Relaxed structures from a DFT study of H at the Σ9 (111)/(-1-15)[1-10] asymmetric tilt grain boundary in fcc Cu

They can include metastable forms and reference structures, such as a clean host or a free molecule. Learned potentials proposed many of the starting structures, and made any amorphous part.

A slab (Cu216H), relaxed in r2SCAN with the first 36 atoms held:
217
Lattice="7.5851 0 0 0 13.1378 0 0 0 36.36" pbc="T T F"
Cu 0.634 2.524 16.839
Cu 3.162 2.524 16.839
Cu 5.69 2.524 16.839
Cu 1.898 9.424 17.022
Cu 4.426 9.424 17.022
Cu 6.955 9.424 17.022
Cu 0.634 4.901 17.358
Cu 3.162 4.901 17.358
Cu 5.69 4.901 17.358
Cu 0.634 11.555 17.568
Cu 3.162 11.555 17.568
Cu 5.69 11.555 17.568
Cu 1.898 0.599 17.704
Cu 4.426 0.599 17.704
Cu 6.955 0.599 17.704
Cu 0.634 7.413 17.713
Cu 3.162 7.413 17.713
Cu 5.69 7.413 17.713
Cu 1.898 3.541 19.184
Cu 4.426 3.541 19.184
Cu 6.955 3.541 19.184
Cu 0.634 10.026 19.457
Cu 3.162 10.026 19.457
Cu 5.69 10.026 19.457
Cu 0.634 1.389 19.61
Cu 3.162 1.389 19.61
Cu 5.69 1.389 19.61
Cu 0.634 5.734 19.612
Cu 3.162 5.734 19.612
Cu 5.69 5.734 19.612
Cu 1.898 12.249 19.642
Cu 4.426 12.249 19.642
Cu 6.955 12.249 19.642
Cu 1.898 7.91 19.709
Cu 4.426 7.91 19.709
Cu 6.955 7.91 19.709
H 1.915 6.568 5.662
Cu 5.708 5.731 6.546
Cu 0.651 5.752 6.5
Cu 3.179 5.753 6.5
Cu 1.918 11.901 6.497
Cu 4.445 11.906 6.499
Cu 6.976 11.905 6.499
Cu 1.911 7.941 6.749
Cu 4.462 7.953 6.81
Cu 6.945 7.953 6.809
Cu 1.92 1.253 7.048
Cu 4.447 1.262 7.047
Cu 6.977 1.261 7.047
Cu 1.916 3.765 7.632
Cu 4.431 3.792 7.607
Cu 6.984 3.791 7.606
Cu 0.657 10.046 7.563
Cu 3.179 10.047 7.563
Cu 5.711 10.07 7.581
Cu 0.653 12.704 8.396
Cu 3.181 12.704 8.396
Cu 5.71 12.712 8.396
Cu 4.431 6.165 8.539
Cu 6.985 6.165 8.539
Cu 1.915 6.149 8.575
Cu 0.649 2.046 9.016
Cu 3.183 2.047 9.016
Cu 5.709 2.068 9.006
Cu 1.92 8.546 9.123
Cu 4.444 8.557 9.148
Cu 6.981 8.556 9.148
Cu 1.915 10.962 9.686
Cu 4.442 10.967 9.686
Cu 6.973 10.967 9.686
Cu 0.644 4.415 9.777
Cu 3.182 4.414 9.777
Cu 5.706 4.424 9.782
Cu 1.914 0.306 10.43
Cu 4.445 0.31 10.429
Cu 6.968 0.309 10.429
Cu 0.647 6.893 10.579
Cu 3.182 6.893 10.579
Cu 5.707 6.886 10.567
Cu 1.911 2.715 11.115
Cu 4.439 2.716 11.117
Cu 6.967 2.715 11.117
Cu 0.652 9.299 11.177
Cu 3.173 9.299 11.177
Cu 5.706 9.297 11.174
Cu 1.909 5.15 11.832
Cu 4.435 5.151 11.833
Cu 6.966 5.151 11.833
Cu 0.644 11.707 11.751
Cu 3.172 11.708 11.751
Cu 5.7 11.707 11.752
Cu 0.644 1.032 12.509
Cu 3.171 1.033 12.509
Cu 5.7 1.035 12.508
Cu 1.909 7.624 12.656
Cu 4.44 7.625 12.659
Cu 6.963 7.625 12.658
Cu 0.642 3.453 13.187
Cu 3.17 3.453 13.187
Cu 5.698 3.455 13.184
Cu 1.905 10.013 13.231
Cu 4.434 10.011 13.229
Cu 6.96 10.012 13.229
Cu 1.903 12.433 13.774
Cu 4.431 12.434 13.773
Cu 6.959 12.434 13.773
Cu 0.64 5.858 13.872
Cu 3.168 5.857 13.872
Cu 5.697 5.858 13.869
Cu 1.905 1.812 14.596
Cu 4.434 1.812 14.595
Cu 6.961 1.812 14.595
Cu 0.64 8.385 14.806
Cu 3.169 8.386 14.806
Cu 5.698 8.387 14.814
Cu 1.901 4.142 15.295
Cu 4.43 4.142 15.294
Cu 6.957 4.142 15.294
Cu 0.631 10.785 15.257
Cu 3.162 10.786 15.257
Cu 5.69 10.787 15.258
Cu 0.638 0.058 15.726
Cu 3.167 0.058 15.726
Cu 5.695 0.058 15.726
Cu 1.901 6.535 15.862
Cu 4.429 6.535 15.861
Cu 6.957 6.534 15.861
Cu 0.64 2.891 21.511
Cu 3.168 2.891 21.511
Cu 5.697 2.891 21.511
Cu 1.904 0.658 21.645
Cu 4.432 0.658 21.645
Cu 6.96 0.658 21.645
Cu 1.904 5.021 21.62
Cu 4.432 5.021 21.62
Cu 6.961 5.021 21.619
Cu 1.905 9.425 21.643
Cu 4.433 9.425 21.642
Cu 6.962 9.425 21.642
Cu 0.639 7.205 21.715
Cu 3.168 7.206 21.715
Cu 5.696 7.205 21.715
Cu 0.64 11.578 21.662
Cu 3.168 11.578 21.662
Cu 5.696 11.579 21.663
Cu 1.913 2.143 23.637
Cu 4.441 2.143 23.637
Cu 6.97 2.143 23.637
Cu 0.647 4.309 23.67
Cu 3.176 4.309 23.671
Cu 5.704 4.309 23.67
Cu 1.911 6.488 23.738
Cu 4.439 6.488 23.738
Cu 6.968 6.487 23.737
Cu 0.648 8.693 23.722
Cu 3.176 8.693 23.723
Cu 5.705 8.693 23.721
Cu 1.911 10.877 23.722
Cu 4.439 10.877 23.722
Cu 6.968 10.877 23.721
Cu 0.647 13.072 23.697
Cu 3.176 13.072 23.698
Cu 5.704 13.072 23.698
Cu 0.648 1.405 25.727
Cu 3.176 1.405 25.727
Cu 5.705 1.405 25.727
Cu 1.912 3.587 25.738
Cu 4.44 3.587 25.738
Cu 6.968 3.587 25.737
Cu 0.647 5.765 25.781
Cu 3.176 5.765 25.781
Cu 5.704 5.765 25.78
Cu 1.912 7.96 25.786
Cu 4.44 7.96 25.785
Cu 6.968 7.96 25.785
Cu 0.647 10.152 25.783
Cu 3.175 10.152 25.783
Cu 5.704 10.152 25.782
Cu 1.911 12.347 25.767
Cu 4.439 12.347 25.767
Cu 6.968 12.347 25.767
Cu 1.922 0.68 27.8
Cu 4.451 0.68 27.8
Cu 6.979 0.68 27.8
Cu 0.656 2.864 27.798
Cu 3.185 2.864 27.798
Cu 5.713 2.864 27.798
Cu 1.921 5.046 27.827
Cu 4.449 5.046 27.827
Cu 6.977 5.046 27.827
Cu 0.657 7.237 27.84
Cu 3.186 7.237 27.84
Cu 5.714 7.237 27.84
Cu 1.921 9.429 27.84
Cu 4.449 9.429 27.839
Cu 6.977 9.429 27.839
Cu 0.657 11.622 27.826
Cu 3.185 11.622 27.826
Cu 5.714 11.622 27.826
Cu 1.926 2.137 29.844
Cu 4.454 2.137 29.845
Cu 6.982 2.137 29.845
Cu 0.661 4.32 29.862
Cu 3.189 4.319 29.862
Cu 5.717 4.319 29.862
Cu 1.926 6.509 29.878
Cu 4.454 6.509 29.878
Cu 6.982 6.509 29.878
Cu 0.661 8.702 29.881
Cu 3.189 8.702 29.881
Cu 5.718 8.702 29.881
Cu 1.925 10.897 29.872
Cu 4.454 10.897 29.871
Cu 6.982 10.897 29.871
Cu 0.662 13.089 29.85
Cu 3.191 13.09 29.851
Cu 5.719 13.09 29.85

A slab (Cu216H), relaxed in r2SCAN with the first 36 atoms held:
217
Lattice="7.5851 0 0 0 13.1378 0 0 0 36.36" pbc="T T F"
Cu 0.634 2.524 16.839
Cu 3.162 2.524 16.839
Cu 5.69 2.524 16.839
Cu 1.898 9.424 17.022
Cu 4.426 9.424 17.022
Cu 6.955 9.424 17.022
Cu 0.634 4.901 17.358
Cu 3.162 4.901 17.358
Cu 5.69 4.901 17.358
Cu 0.634 11.555 17.568
Cu 3.162 11.555 17.568
Cu 5.69 11.555 17.568
Cu 1.898 0.599 17.704
Cu 4.426 0.599 17.704
Cu 6.955 0.599 17.704
Cu 0.634 7.413 17.713
Cu 3.162 7.413 17.713
Cu 5.69 7.413 17.713
Cu 1.898 3.541 19.184
Cu 4.426 3.541 19.184
Cu 6.955 3.541 19.184
Cu 0.634 10.026 19.457
Cu 3.162 10.026 19.457
Cu 5.69 10.026 19.457
Cu 0.634 1.389 19.61
Cu 3.162 1.389 19.61
Cu 5.69 1.389 19.61
Cu 0.634 5.734 19.612
Cu 3.162 5.734 19.612
Cu 5.69 5.734 19.612
Cu 1.898 12.249 19.642
Cu 4.426 12.249 19.642
Cu 6.955 12.249 19.642
Cu 1.898 7.91 19.709
Cu 4.426 7.91 19.709
Cu 6.955 7.91 19.709
Cu 0.653 5.73 6.534
Cu 3.182 5.73 6.533
Cu 5.71 5.73 6.533
Cu 1.919 11.9 6.499
Cu 4.448 11.901 6.498
Cu 6.976 11.9 6.499
Cu 1.916 7.934 6.803
Cu 4.444 7.934 6.803
Cu 6.972 7.934 6.803
Cu 1.921 1.255 7.046
Cu 4.449 1.255 7.045
Cu 6.977 1.255 7.045
Cu 1.916 3.772 7.611
Cu 4.444 3.772 7.611
Cu 6.972 3.772 7.611
Cu 0.655 10.052 7.572
Cu 3.184 10.052 7.571
Cu 5.712 10.052 7.571
Cu 0.654 12.706 8.396
Cu 3.183 12.706 8.396
Cu 5.711 12.706 8.396
Cu 1.917 6.165 8.543
Cu 4.446 6.165 8.544
Cu 6.974 6.166 8.543
Cu 0.653 2.053 9.013
Cu 3.182 2.053 9.013
Cu 5.71 2.053 9.013
Cu 1.919 8.557 9.152
Cu 4.448 8.557 9.152
Cu 6.976 8.557 9.152
Cu 1.916 10.966 9.687
Cu 4.444 10.966 9.687
Cu 6.972 10.966 9.687
Cu 0.65 4.42 9.775
Cu 3.178 4.42 9.775
Cu 5.707 4.42 9.776
Cu 1.914 0.309 10.429
Cu 4.443 0.308 10.429
Cu 6.971 0.308 10.429
Cu 0.651 6.888 10.573
Cu 3.179 6.887 10.572
Cu 5.708 6.888 10.572
Cu 1.911 2.715 11.116
Cu 4.44 2.715 11.116
Cu 6.968 2.715 11.116
Cu 0.649 9.299 11.182
Cu 3.177 9.299 11.182
Cu 5.705 9.299 11.182
Cu 1.908 5.149 11.833
Cu 4.437 5.15 11.833
Cu 6.966 5.149 11.833
Cu 0.644 11.708 11.752
Cu 3.173 11.708 11.752
Cu 5.701 11.708 11.752
Cu 0.644 1.032 12.51
Cu 3.172 1.033 12.51
Cu 5.7 1.033 12.51
Cu 1.909 7.622 12.655
Cu 4.437 7.622 12.654
Cu 6.966 7.622 12.655
Cu 0.642 3.453 13.186
Cu 3.17 3.453 13.186
Cu 5.699 3.454 13.186
Cu 1.905 10.012 13.232
Cu 4.434 10.013 13.232
Cu 6.962 10.012 13.232
Cu 1.903 12.433 13.775
Cu 4.431 12.433 13.775
Cu 6.96 12.433 13.774
Cu 0.64 5.857 13.872
Cu 3.169 5.858 13.871
Cu 5.697 5.858 13.871
Cu 1.905 1.812 14.595
Cu 4.433 1.812 14.595
Cu 6.961 1.813 14.595
Cu 0.64 8.385 14.807
Cu 3.169 8.385 14.805
Cu 5.697 8.386 14.806
Cu 1.901 4.142 15.294
Cu 4.43 4.143 15.295
Cu 6.958 4.142 15.294
Cu 0.634 10.785 15.258
Cu 3.162 10.785 15.259
Cu 5.691 10.786 15.259
Cu 0.638 0.059 15.726
Cu 3.167 0.059 15.726
Cu 5.696 0.059 15.726
Cu 1.901 6.535 15.861
Cu 4.429 6.535 15.861
Cu 6.957 6.535 15.862
Cu 0.641 2.891 21.512
Cu 3.17 2.892 21.51
Cu 5.698 2.891 21.51
Cu 1.905 0.657 21.644
Cu 4.433 0.657 21.644
Cu 6.961 0.658 21.644
Cu 1.905 5.021 21.621
Cu 4.433 5.022 21.62
Cu 6.96 5.02 21.62
Cu 1.906 9.424 21.641
Cu 4.434 9.426 21.643
Cu 6.962 9.424 21.641
Cu 0.639 7.206 21.717
Cu 3.168 7.205 21.718
Cu 5.697 7.205 21.718
Cu 0.64 11.577 21.661
Cu 3.169 11.578 21.662
Cu 5.697 11.578 21.662
Cu 1.916 2.142 23.637
Cu 4.443 2.144 23.634
Cu 6.971 2.142 23.637
Cu 0.648 4.308 23.668
Cu 3.181 4.307 23.674
Cu 5.701 4.307 23.674
Cu 1.912 6.486 23.738
Cu 4.441 6.486 23.741
Cu 6.97 6.486 23.738
Cu 0.65 8.695 23.726
Cu 3.178 8.693 23.723
Cu 5.707 8.693 23.722
Cu 1.913 10.876 23.72
Cu 4.442 10.879 23.724
Cu 6.97 10.876 23.72
Cu 0.649 13.071 23.694
Cu 3.178 13.072 23.697
Cu 5.706 13.073 23.697
Cu 0.65 1.405 25.721
Cu 3.181 1.406 25.724
Cu 5.704 1.407 25.725
Cu 1.916 3.586 25.734
Cu 6.968 3.586 25.734
Cu 4.442 3.579 25.761
Cu 0.649 5.761 25.782
Cu 3.178 5.763 25.782
Cu 5.707 5.762 25.781
Cu 1.914 7.959 25.784
Cu 4.442 7.96 25.785
Cu 6.971 7.959 25.784
Cu 0.649 10.159 25.792
Cu 3.177 10.153 25.782
Cu 5.707 10.153 25.782
Cu 1.913 12.345 25.762
Cu 4.442 12.35 25.769
Cu 6.971 12.344 25.762
Cu 1.924 0.679 27.789
Cu 4.452 0.684 27.797
Cu 6.979 0.679 27.789
Cu 0.658 2.864 27.787
Cu 3.168 2.853 27.823
Cu 5.734 2.855 27.823
Cu 1.925 5.043 27.826
Cu 4.451 5.042 27.825
Cu 6.977 5.043 27.827
Cu 0.66 7.235 27.839
Cu 3.188 7.235 27.838
Cu 5.716 7.235 27.838
Cu 1.921 9.426 27.836
Cu 4.451 9.426 27.837
Cu 6.981 9.426 27.836
Cu 0.659 11.641 27.849
Cu 3.185 11.619 27.824
Cu 5.718 11.619 27.823
Cu 4.456 2.136 29.843
Cu 0.663 4.341 29.85
Cu 3.207 13.076 29.835
Cu 5.707 13.076 29.836
Cu 1.926 2.135 29.895
Cu 6.986 2.134 29.894
Cu 3.191 4.319 29.863
Cu 5.72 4.319 29.863
Cu 1.931 6.513 29.877
Cu 4.456 6.506 29.875
Cu 6.982 6.513 29.879
Cu 0.663 8.7 29.881
Cu 3.191 8.701 29.879
Cu 5.72 8.7 29.879
Cu 1.927 10.893 29.869
Cu 4.456 10.886 29.87
Cu 6.984 10.893 29.869
Cu 0.664 13.09 29.898
H 0.665 1.41 30.827

A slab (Cu216H), relaxed in r2SCAN with the first 36 atoms held:
217
Lattice="7.5851 0 0 0 13.1378 0 0 0 36.36" pbc="T T F"
Cu 0.634 2.524 16.839
Cu 3.162 2.524 16.839
Cu 5.69 2.524 16.839
Cu 1.898 9.424 17.022
Cu 4.426 9.424 17.022
Cu 6.955 9.424 17.022
Cu 0.634 4.901 17.358
Cu 3.162 4.901 17.358
Cu 5.69 4.901 17.358
Cu 0.634 11.555 17.568
Cu 3.162 11.555 17.568
Cu 5.69 11.555 17.568
Cu 1.898 0.599 17.704
Cu 4.426 0.599 17.704
Cu 6.955 0.599 17.704
Cu 0.634 7.413 17.713
Cu 3.162 7.413 17.713
Cu 5.69 7.413 17.713
Cu 1.898 3.541 19.184
Cu 4.426 3.541 19.184
Cu 6.955 3.541 19.184
Cu 0.634 10.026 19.457
Cu 3.162 10.026 19.457
Cu 5.69 10.026 19.457
Cu 0.634 1.389 19.61
Cu 3.162 1.389 19.61
Cu 5.69 1.389 19.61
Cu 0.634 5.734 19.612
Cu 3.162 5.734 19.612
Cu 5.69 5.734 19.612
Cu 1.898 12.249 19.642
Cu 4.426 12.249 19.642
Cu 6.955 12.249 19.642
Cu 1.898 7.91 19.709
Cu 4.426 7.91 19.709
Cu 6.955 7.91 19.709
Cu 0.652 5.729 6.534
Cu 3.18 5.728 6.534
Cu 5.709 5.728 6.534
Cu 1.918 11.899 6.499
Cu 4.446 11.899 6.499
Cu 6.974 11.899 6.499
Cu 1.914 7.933 6.803
Cu 4.443 7.932 6.804
Cu 6.971 7.933 6.803
Cu 1.919 1.253 7.045
Cu 4.448 1.253 7.045
Cu 6.976 1.253 7.046
Cu 1.914 3.771 7.611
Cu 4.443 3.771 7.611
Cu 6.971 3.771 7.611
Cu 0.654 10.051 7.572
Cu 3.182 10.051 7.571
Cu 5.711 10.051 7.572
Cu 0.653 12.705 8.396
Cu 3.181 12.705 8.396
Cu 5.71 12.705 8.396
Cu 1.916 6.165 8.544
Cu 4.445 6.164 8.544
Cu 6.973 6.165 8.544
Cu 0.652 2.051 9.012
Cu 3.18 2.051 9.012
Cu 5.708 2.052 9.013
Cu 1.918 8.556 9.152
Cu 4.446 8.556 9.153
Cu 6.975 8.556 9.152
Cu 1.914 10.965 9.687
Cu 4.443 10.965 9.687
Cu 6.971 10.965 9.687
Cu 0.649 4.418 9.775
Cu 3.177 4.418 9.775
Cu 5.706 4.418 9.775
Cu 1.913 0.307 10.429
Cu 4.442 0.307 10.429
Cu 6.97 0.307 10.429
Cu 0.65 6.887 10.573
Cu 3.178 6.887 10.573
Cu 5.707 6.887 10.573
Cu 1.91 2.714 11.115
Cu 4.439 2.714 11.116
Cu 6.967 2.714 11.116
Cu 0.648 9.298 11.182
Cu 3.176 9.298 11.182
Cu 5.704 9.298 11.182
Cu 1.908 5.148 11.833
Cu 4.436 5.148 11.833
Cu 6.965 5.149 11.833
Cu 0.643 11.707 11.753
Cu 3.171 11.707 11.752
Cu 5.7 11.707 11.752
Cu 0.643 1.032 12.51
Cu 3.171 1.032 12.51
Cu 5.7 1.032 12.509
Cu 1.908 7.622 12.655
Cu 4.436 7.622 12.655
Cu 6.965 7.622 12.655
Cu 0.641 3.452 13.185
Cu 3.17 3.452 13.185
Cu 5.698 3.453 13.185
Cu 1.904 10.012 13.232
Cu 4.433 10.012 13.232
Cu 6.961 10.012 13.232
Cu 1.902 12.433 13.775
Cu 4.431 12.433 13.774
Cu 6.959 12.433 13.774
Cu 0.64 5.857 13.871
Cu 3.168 5.857 13.871
Cu 5.696 5.857 13.871
Cu 1.904 1.812 14.595
Cu 4.433 1.812 14.595
Cu 6.961 1.812 14.595
Cu 0.64 8.385 14.808
Cu 3.168 8.385 14.807
Cu 5.697 8.385 14.806
Cu 1.901 4.142 15.294
Cu 4.429 4.142 15.293
Cu 6.958 4.142 15.294
Cu 0.633 10.785 15.258
Cu 3.161 10.785 15.258
Cu 5.689 10.784 15.258
Cu 0.638 0.059 15.726
Cu 3.167 0.059 15.726
Cu 5.695 0.058 15.726
Cu 1.901 6.535 15.861
Cu 4.429 6.534 15.861
Cu 6.957 6.534 15.862
Cu 0.64 2.89 21.513
Cu 3.168 2.891 21.512
Cu 5.697 2.89 21.514
Cu 1.903 0.657 21.645
Cu 4.433 0.657 21.646
Cu 6.959 0.656 21.646
Cu 1.903 5.02 21.619
Cu 4.432 5.02 21.62
Cu 6.96 5.02 21.62
Cu 1.905 9.424 21.643
Cu 4.433 9.424 21.642
Cu 6.962 9.425 21.642
Cu 0.639 7.204 21.715
Cu 3.168 7.204 21.715
Cu 5.696 7.205 21.716
Cu 0.639 11.577 21.662
Cu 3.169 11.578 21.663
Cu 5.696 11.578 21.661
Cu 1.914 2.142 23.638
Cu 4.442 2.143 23.636
Cu 6.97 2.142 23.636
Cu 0.648 4.31 23.672
Cu 3.175 4.311 23.672
Cu 5.704 4.31 23.673
Cu 1.911 6.485 23.736
Cu 4.44 6.488 23.739
Cu 6.968 6.488 23.739
Cu 0.648 8.692 23.722
Cu 3.178 8.691 23.723
Cu 5.705 8.693 23.722
Cu 1.912 10.877 23.719
Cu 4.443 10.877 23.722
Cu 6.966 10.877 23.722
Cu 0.648 13.071 23.698
Cu 3.177 13.071 23.697
Cu 5.705 13.069 23.702
Cu 0.648 1.403 25.726
Cu 3.176 1.403 25.727
Cu 5.705 1.405 25.724
Cu 1.912 3.588 25.737
Cu 4.44 3.587 25.737
Cu 6.969 3.587 25.737
Cu 0.648 5.77 25.785
Cu 3.177 5.77 25.785
Cu 5.705 5.768 25.783
Cu 1.913 7.955 25.78
Cu 4.442 7.962 25.788
Cu 6.969 7.961 25.789
Cu 5.705 10.148 25.794
Cu 0.644 10.155 25.776
Cu 3.179 10.154 25.776
Cu 1.911 12.346 25.767
Cu 4.438 12.344 25.773
Cu 6.971 12.344 25.772
Cu 1.922 0.678 27.798
Cu 4.45 0.678 27.797
Cu 6.979 0.678 27.797
Cu 0.656 2.863 27.796
Cu 3.185 2.863 27.797
Cu 5.713 2.864 27.796
Cu 1.921 5.046 27.825
Cu 4.449 5.046 27.826
Cu 6.978 5.046 27.826
Cu 5.713 7.237 27.84
Cu 1.921 9.428 27.805
Cu 0.664 11.613 27.84
Cu 3.177 11.613 27.838
Cu 5.714 11.621 27.825
Cu 0.661 7.248 27.855
Cu 3.182 7.248 27.856
Cu 4.437 9.427 27.852
Cu 6.989 9.427 27.852
Cu 1.925 2.137 29.843
Cu 4.453 2.136 29.84
Cu 6.983 2.136 29.841
Cu 0.665 13.09 29.847
Cu 3.187 13.089 29.846
Cu 5.718 13.098 29.849
Cu 0.658 4.314 29.861
Cu 3.192 4.314 29.862
Cu 5.718 4.321 29.859
Cu 1.926 6.48 29.876
Cu 4.453 6.509 29.876
Cu 6.983 6.51 29.876
Cu 0.667 8.705 29.927
Cu 3.183 8.705 29.929
Cu 5.718 8.698 29.874
Cu 1.925 10.888 29.919
Cu 4.47 10.91 29.87
Cu 6.964 10.91 29.869
H 1.929 9.439 30.862

A slab (Cu216H), relaxed in r2SCAN with the first 36 atoms held:
217
Lattice="7.5851 0 0 0 13.1378 0 0 0 36.36" pbc="T T F"
Cu 0.634 2.524 16.839
Cu 3.162 2.524 16.839
Cu 5.69 2.524 16.839
Cu 1.898 9.424 17.022
Cu 4.426 9.424 17.022
Cu 6.955 9.424 17.022
Cu 0.634 4.901 17.358
Cu 3.162 4.901 17.358
Cu 5.69 4.901 17.358
Cu 0.634 11.555 17.568
Cu 3.162 11.555 17.568
Cu 5.69 11.555 17.568
Cu 1.898 0.599 17.704
Cu 4.426 0.599 17.704
Cu 6.955 0.599 17.704
Cu 0.634 7.413 17.713
Cu 3.162 7.413 17.713
Cu 5.69 7.413 17.713
Cu 1.898 3.541 19.184
Cu 4.426 3.541 19.184
Cu 6.955 3.541 19.184
Cu 0.634 10.026 19.457
Cu 3.162 10.026 19.457
Cu 5.69 10.026 19.457
Cu 0.634 1.389 19.61
Cu 3.162 1.389 19.61
Cu 5.69 1.389 19.61
Cu 0.634 5.734 19.612
Cu 3.162 5.734 19.612
Cu 5.69 5.734 19.612
Cu 1.898 12.249 19.642
Cu 4.426 12.249 19.642
Cu 6.955 12.249 19.642
Cu 1.898 7.91 19.709
Cu 4.426 7.91 19.709
Cu 6.955 7.91 19.709
H 0.662 10.93 5.922
Cu 0.657 5.703 6.538
Cu 3.188 5.702 6.539
Cu 5.712 5.702 6.539
Cu 1.926 11.906 6.489
Cu 4.454 11.909 6.516
Cu 6.983 11.906 6.489
Cu 1.932 7.89 6.796
Cu 4.449 7.913 6.805
Cu 6.967 7.891 6.796
Cu 4.455 1.248 7.05
Cu 1.929 1.263 7.059
Cu 6.98 1.263 7.06
Cu 0.661 10.008 7.46
Cu 1.921 3.765 7.622
Cu 4.449 3.756 7.62
Cu 6.976 3.766 7.622
Cu 3.205 10.039 7.575
Cu 5.703 10.039 7.576
Cu 0.66 12.748 8.427
Cu 3.176 12.706 8.396
Cu 5.728 12.706 8.395
Cu 1.921 6.158 8.549
Cu 4.45 6.155 8.547
Cu 6.979 6.158 8.549
Cu 3.191 2.049 9.027
Cu 5.71 2.049 9.027
Cu 0.658 2.064 9.028
Cu 1.912 8.564 9.13
Cu 6.992 8.564 9.131
Cu 4.452 8.546 9.153
Cu 1.911 10.964 9.656
Cu 4.449 10.964 9.681
Cu 6.987 10.964 9.656
Cu 0.654 4.423 9.786
Cu 3.183 4.418 9.783
Cu 5.71 4.418 9.784
Cu 1.923 0.312 10.445
Cu 4.448 0.304 10.428
Cu 6.972 0.312 10.446
Cu 0.655 6.891 10.574
Cu 3.179 6.892 10.568
Cu 5.716 6.892 10.569
Cu 1.917 2.717 11.125
Cu 4.444 2.716 11.127
Cu 6.97 2.717 11.125
Cu 0.652 9.299 11.179
Cu 3.178 9.299 11.173
Cu 5.713 9.299 11.174
Cu 0.648 11.703 11.744
Cu 3.173 11.702 11.74
Cu 5.709 11.703 11.74
Cu 1.913 5.152 11.84
Cu 4.44 5.155 11.835
Cu 6.968 5.152 11.838
Cu 0.647 1.033 12.518
Cu 3.178 1.033 12.516
Cu 5.701 1.033 12.516
Cu 1.913 7.623 12.654
Cu 4.441 7.624 12.652
Cu 6.969 7.624 12.654
Cu 0.645 3.453 13.189
Cu 3.174 3.456 13.192
Cu 5.7 3.456 13.193
Cu 1.91 10.012 13.229
Cu 4.437 10.011 13.227
Cu 6.964 10.012 13.23
Cu 1.906 12.43 13.771
Cu 4.435 12.428 13.764
Cu 6.963 12.43 13.772
Cu 0.642 5.86 13.874
Cu 3.172 5.861 13.874
Cu 5.698 5.86 13.874
Cu 1.909 1.812 14.599
Cu 4.436 1.812 14.603
Cu 6.962 1.813 14.599
Cu 0.642 8.385 14.804
Cu 3.171 8.386 14.806
Cu 5.699 8.385 14.805
Cu 1.901 4.143 15.296
Cu 4.431 4.145 15.296
Cu 6.96 4.144 15.295
Cu 0.636 10.785 15.257
Cu 3.166 10.784 15.258
Cu 5.692 10.783 15.258
Cu 0.64 0.058 15.725
Cu 3.17 0.054 15.724
Cu 5.696 0.054 15.724
Cu 1.902 6.536 15.863
Cu 4.43 6.536 15.863
Cu 6.959 6.536 15.863
Cu 0.642 2.892 21.511
Cu 3.17 2.892 21.511
Cu 5.699 2.892 21.511
Cu 1.905 0.659 21.645
Cu 4.434 0.658 21.645
Cu 6.962 0.659 21.645
Cu 1.905 5.022 21.62
Cu 4.433 5.022 21.62
Cu 6.962 5.022 21.62
Cu 1.907 9.425 21.642
Cu 4.435 9.426 21.642
Cu 6.964 9.425 21.642
Cu 0.641 7.206 21.715
Cu 3.169 7.206 21.716
Cu 5.698 7.206 21.715
Cu 0.642 11.579 21.663
Cu 3.17 11.579 21.662
Cu 5.698 11.579 21.662
Cu 1.917 2.144 23.637
Cu 4.445 2.145 23.636
Cu 6.973 2.145 23.637
Cu 0.65 4.31 23.67
Cu 3.179 4.311 23.67
Cu 5.708 4.311 23.67
Cu 1.914 6.489 23.738
Cu 4.442 6.489 23.738
Cu 6.971 6.489 23.737
Cu 0.651 8.694 23.722
Cu 3.18 8.694 23.722
Cu 5.708 8.694 23.721
Cu 1.915 10.879 23.722
Cu 4.443 10.879 23.721
Cu 6.972 10.879 23.722
Cu 0.651 13.073 23.698
Cu 3.179 13.073 23.697
Cu 5.708 13.073 23.697
Cu 0.652 1.407 25.726
Cu 3.181 1.407 25.726
Cu 5.709 1.407 25.726
Cu 1.916 3.589 25.737
Cu 4.445 3.588 25.737
Cu 6.973 3.589 25.738
Cu 0.652 5.767 25.78
Cu 3.18 5.767 25.781
Cu 5.709 5.767 25.781
Cu 1.917 7.962 25.785
Cu 4.445 7.962 25.785
Cu 6.973 7.962 25.785
Cu 0.652 10.154 25.783
Cu 3.18 10.154 25.782
Cu 5.708 10.154 25.782
Cu 1.916 12.349 25.767
Cu 4.444 12.349 25.767
Cu 6.972 12.349 25.767
Cu 1.927 0.682 27.799
Cu 4.456 0.682 27.8
Cu 6.984 0.682 27.799
Cu 0.662 2.866 27.798
Cu 3.191 2.866 27.797
Cu 5.719 2.866 27.797
Cu 1.926 5.048 27.827
Cu 4.455 5.048 27.826
Cu 6.983 5.048 27.827
Cu 0.663 7.239 27.839
Cu 3.191 7.239 27.84
Cu 5.719 7.239 27.84
Cu 1.926 9.431 27.839
Cu 4.455 9.431 27.839
Cu 6.983 9.431 27.839
Cu 0.663 11.623 27.826
Cu 3.191 11.623 27.826
Cu 5.719 11.624 27.826
Cu 1.931 2.139 29.844
Cu 4.46 2.139 29.844
Cu 6.988 2.139 29.844
Cu 0.668 13.092 29.849
Cu 3.196 13.092 29.85
Cu 5.724 13.092 29.85
Cu 0.667 4.321 29.862
Cu 3.195 4.321 29.861
Cu 5.723 4.321 29.862
Cu 1.931 6.511 29.878
Cu 4.46 6.511 29.878
Cu 6.988 6.511 29.878
Cu 0.667 8.704 29.88
Cu 3.195 8.704 29.881
Cu 5.723 8.704 29.881
Cu 1.931 10.899 29.871
Cu 4.46 10.899 29.871
Cu 6.988 10.899 29.87
